Relaxed structures from a DFT study of Ge on C's site in B4C (Cm)

They can include metastable forms and reference structures, such as a clean host or a free molecule. Learned potentials proposed many of the starting structures, and made any amorphous part.

A periodic cell (B96C23Ge, charge +2), relaxed in DD-RSH-CAM:
120
Lattice="-4.8622 0 8.8409 -8.7521 -5.594 -0.0004 8.7521 -5.594 0.0004" pbc="T T T"
B -0.003 -5.594 0.002
B -4.349 -2.78 0.01
B 4.401 -2.819 0.021
B 0.913 -9.739 0.44
B 0.907 -1.454 0.444
B -3.487 -6.967 0.542
B 0.864 -7.03 0.523
B 5.256 -6.941 0.53
B -3.486 -4.224 0.536
B 0.863 -4.159 0.526
B 5.267 -4.246 0.535
B -0.529 -10.257 1.315
B -1.965 -9.292 1.337
B -6.327 -6.516 1.275
B 2.373 -6.495 1.346
B -6.324 -4.691 1.27
B 2.377 -4.695 1.344
B -1.975 -1.894 1.331
B -0.531 -0.931 1.315
B -4.922 -7.499 1.426
B -1.984 -7.495 1.359
B 3.808 -7.469 1.434
B -0.57 -6.498 1.44
B -0.569 -4.686 1.442
B -4.925 -3.696 1.421
B -1.987 -3.694 1.354
B 3.818 -3.722 1.446
B 1.008 -9.739 2.164
B 1.009 -1.452 2.165
B -3.422 -6.969 2.285
B 0.939 -7.019 2.275
B 5.328 -6.966 2.287
B -3.429 -4.221 2.281
B 0.941 -4.167 2.279
B 5.346 -4.224 2.29
B -8.574 -5.597 2.569
B -6.855 -5.597 2.688
B -2.547 -8.382 2.811
B 1.821 -5.593 2.793
B -2.557 -2.8 2.809
B -4.348 -8.391 2.92
B 0.023 -5.594 2.92
B -4.354 -2.805 2.912
C 1.051 -8.421 3.07
C -3.301 -5.593 3.101
C 5.521 -5.594 3.095
C 1.056 -2.769 3.076
B 4.136 -5.602 3.519
B -0.294 -8.37 3.572
B -4.646 -5.597 3.579
B -0.289 -2.81 3.568
C -6.005 -5.596 4.05
C -1.629 -8.354 4.119
C 2.798 -5.592 4.06
C -1.63 -2.825 4.103
Ge -9.264 -5.587 4.275
C -5.095 -8.38 4.391
B 1.922 -8.398 4.398
B -2.443 -5.591 4.427
C -0.708 -5.591 4.408
C -5.099 -2.809 4.383
B 1.926 -2.791 4.403
B 6.133 -5.588 4.526
B 2.808 -6.957 4.917
B -5.959 -6.945 4.933
B -5.956 -4.243 4.927
B 2.81 -4.23 4.921
B -1.567 -7.003 4.957
B -1.569 -4.176 4.958
B -1.659 -9.638 5.065
B -1.647 -1.559 5.073
B -4.469 -1.933 5.75
B -4.467 -9.261 5.762
B -4.444 -7.477 5.755
B 1.361 -7.471 5.83
B -0.056 -6.482 5.769
B -0.061 -4.696 5.769
B -4.444 -3.715 5.752
B 1.364 -3.709 5.838
B -3.058 -10.245 5.936
B -7.371 -7.505 5.871
B -3.01 -6.496 5.862
B -3.011 -4.685 5.862
B -7.365 -3.679 5.864
B -3.048 -0.935 5.928
B -8.85 -6.634 5.976
B -8.86 -4.553 5.986
B -5.869 -6.952 6.695
B -1.484 -7.005 6.707
B 2.876 -6.963 6.668
B -5.87 -4.231 6.687
B -1.488 -4.172 6.709
B 2.875 -4.223 6.672
B -1.559 -9.734 6.784
B -1.55 -1.456 6.791
B -4.999 -8.372 7.205
B -0.612 -5.588 7.224
B -4.999 -2.811 7.201
B -6.78 -8.402 7.347
B -9.396 -5.592 7.296
B -2.414 -5.59 7.342
B -6.782 -2.786 7.339
B -11.181 -5.595 7.365
C -5.739 -5.588 7.521
C 3.014 -5.592 7.474
C -1.337 -8.346 7.564
C -1.355 -2.833 7.578
B -2.691 -8.335 8.002
B -7.075 -5.593 8.029
B 1.677 -5.592 7.982
B -2.703 -2.865 8.02
C -4.041 -8.364 8.467
C -8.419 -5.601 8.547
C 0.343 -5.592 8.507
C -4.056 -2.826 8.468
C -7.499 -8.402 8.826
C -11.88 -5.595 8.778
C -3.138 -5.592 8.824
B 3.91 -5.6 8.759
C -7.493 -2.785 8.828
